Relaxed structures from a DFT study of atomic Cl adsorbed on Al/Co-terminated CoAl(110)

They can include metastable forms and reference structures, such as a clean host or a free molecule. Learned potentials proposed many of the starting structures, and made any amorphous part.

A slab (Al32ClCo32), relaxed in rev-vdW-DF2 with the first 32 atoms held:
65
Lattice="9.8332 0 0 -3.2777 9.2708 0 0 0 20" pbc="T T F"
Al 0 0 6
Co 2.458 0 6
Al 4.917 0 6
Co 7.375 0 6
Co -0.819 2.318 6
Al 1.639 2.318 6
Co 4.097 2.318 6
Al 6.555 2.318 6
Al -1.639 4.635 6
Co 0.819 4.635 6
Al 3.278 4.635 6
Co 5.736 4.635 6
Co -2.458 6.953 6
Al 0 6.953 6
Co 2.458 6.953 6
Al 4.917 6.953 6
Co 0.819 1.159 8.007
Al 3.278 1.159 8.007
Co 5.736 1.159 8.007
Al 8.194 1.159 8.007
Al 0 3.477 8.007
Co 2.458 3.477 8.007
Al 4.917 3.477 8.007
Co 7.375 3.477 8.007
Co -0.819 5.794 8.007
Al 1.639 5.794 8.007
Co 4.097 5.794 8.007
Al 6.555 5.794 8.007
Al -1.639 8.112 8.007
Co 0.819 8.112 8.007
Al 3.278 8.112 8.007
Co 5.736 8.112 8.007
Co 7.368 0.001 9.998
Al 9.82 0.01 10.014
Co -0.823 2.324 9.998
Al 1.64 2.316 9.998
Co 4.103 2.31 9.995
Al 6.558 2.316 10.011
Al -1.633 4.64 10.046
Co 0.813 4.636 10.001
Al 3.29 4.627 10.017
Co 5.745 4.633 9.995
Co -2.449 6.958 10.009
Al 0.002 6.952 10.016
Co 2.456 6.959 10.001
Al 4.919 6.953 9.998
Co -0.821 9.26 10.009
Al 1.636 9.264 10.046
Co 0.841 1.192 11.925
Co 5.761 1.179 11.949
Co 2.463 3.426 11.931
Co 7.364 3.446 11.949
Co 4.146 5.807 11.931
Co 5.712 8.081 11.925
Co -0.722 5.816 12.001
Co 0.831 8.013 12.001
Al 3.301 1.132 12.115
Al 8.223 1.139 12.138
Al -0.003 3.479 12.144
Al 4.908 3.483 12.137
Al 1.748 5.717 12.074
Al 6.589 5.781 12.115
Al 3.274 8.114 12.144
Al -1.735 8.18 12.107
Cl -0.375 7.218 13.839

A slab (Al32ClCo32), relaxed in rev-vdW-DF2 with the first 32 atoms held:
65
Lattice="9.8332 0 0 -3.2777 9.2708 0 0 0 20" pbc="T T F"
Al 0 0 6
Co 2.458 0 6
Al 4.917 0 6
Co 7.375 0 6
Co -0.819 2.318 6
Al 1.639 2.318 6
Co 4.097 2.318 6
Al 6.555 2.318 6
Al -1.639 4.635 6
Co 0.819 4.635 6
Al 3.278 4.635 6
Co 5.736 4.635 6
Co -2.458 6.953 6
Al 0 6.953 6
Co 2.458 6.953 6
Al 4.917 6.953 6
Co 0.819 1.159 8.007
Al 3.278 1.159 8.007
Co 5.736 1.159 8.007
Al 8.194 1.159 8.007
Al 0 3.477 8.007
Co 2.458 3.477 8.007
Al 4.917 3.477 8.007
Co 7.375 3.477 8.007
Co -0.819 5.794 8.007
Al 1.639 5.794 8.007
Co 4.097 5.794 8.007
Al 6.555 5.794 8.007
Al -1.639 8.112 8.007
Co 0.819 8.112 8.007
Al 3.278 8.112 8.007
Co 5.736 8.112 8.007
Co 2.451 0.001 9.998
Al 4.903 0.01 10.014
Co -0.814 2.31 9.995
Al 1.64 2.316 10.011
Co 4.093 2.324 9.998
Al 6.556 2.316 9.999
Al -1.627 4.627 10.017
Co 0.828 4.633 9.995
Al 3.282 4.64 10.046
Co 5.729 4.636 10.002
Co -2.461 6.959 10.002
Al 0.001 6.952 9.999
Co 2.467 6.958 10.009
Al 4.917 6.952 10.017
Co 4.096 9.261 10.009
Al 6.552 9.264 10.046
Co 0.843 1.18 11.95
Co 5.756 1.192 11.925
Co 2.446 3.447 11.949
Co 7.377 3.428 11.931
Co -0.773 5.808 11.931
Co 0.794 8.082 11.925
Co 4.192 5.817 12
Co 5.746 8.015 12.001
Al 3.305 1.139 12.138
Al 8.216 1.133 12.115
Al -0.01 3.483 12.137
Al 4.911 3.479 12.144
Al 6.661 5.719 12.075
Al 1.67 5.782 12.115
Al -1.644 8.115 12.144
Al 3.18 8.18 12.108
Cl 4.54 7.216 13.841

A slab (Al32ClCo32), relaxed in rev-vdW-DF2 with the first 32 atoms held:
65
Lattice="9.8332 0 0 -3.2777 9.2708 0 0 0 20" pbc="T T F"
Al 0 0 6
Co 2.458 0 6
Al 4.917 0 6
Co 7.375 0 6
Co -0.819 2.318 6
Al 1.639 2.318 6
Co 4.097 2.318 6
Al 6.555 2.318 6
Al -1.639 4.635 6
Co 0.819 4.635 6
Al 3.278 4.635 6
Co 5.736 4.635 6
Co -2.458 6.953 6
Al 0 6.953 6
Co 2.458 6.953 6
Al 4.917 6.953 6
Co 0.819 1.159 8.007
Al 3.278 1.159 8.007
Co 5.736 1.159 8.007
Al 8.194 1.159 8.007
Al 0 3.477 8.007
Co 2.458 3.477 8.007
Al 4.917 3.477 8.007
Co 7.375 3.477 8.007
Co -0.819 5.794 8.007
Al 1.639 5.794 8.007
Co 4.097 5.794 8.007
Al 6.555 5.794 8.007
Al -1.639 8.112 8.007
Co 0.819 8.112 8.007
Al 3.278 8.112 8.007
Co 5.736 8.112 8.007
Al 0 0.001 10.006
Co 2.454 0 9.996
Co 7.367 0.006 10.034
Al 1.637 2.32 10.016
Co 4.11 2.308 10.011
Al 6.555 2.321 10.027
Co 9.009 2.322 10
Al -1.636 4.644 10.01
Co 0.819 4.636 10
Al 3.275 4.637 10.016
Co 5.735 4.639 9.996
Al -0.007 6.947 10.01
Co -2.458 6.953 9.992
Co 2.453 6.956 10
Al 4.915 6.952 10.006
Al 1.635 9.27 10.027
Co 0.798 1.163 11.938
Co 2.447 3.485 11.937
Co 7.383 3.516 11.92
Co -0.826 5.799 11.946
Co 4.086 5.813 11.938
Co 0.785 8.092 11.92
Co 5.735 8.113 11.911
Co 5.662 1.211 11.977
Al 3.231 1.165 12.122
Al 8.203 1.166 12.13
Al 4.895 3.518 12.122
Al 6.549 5.812 12.145
Al -1.657 8.113 12.145
Al 3.275 8.101 12.131
Al 0 3.486 12.151
Al 1.63 5.791 12.151
Cl 6.55 0.576 13.994
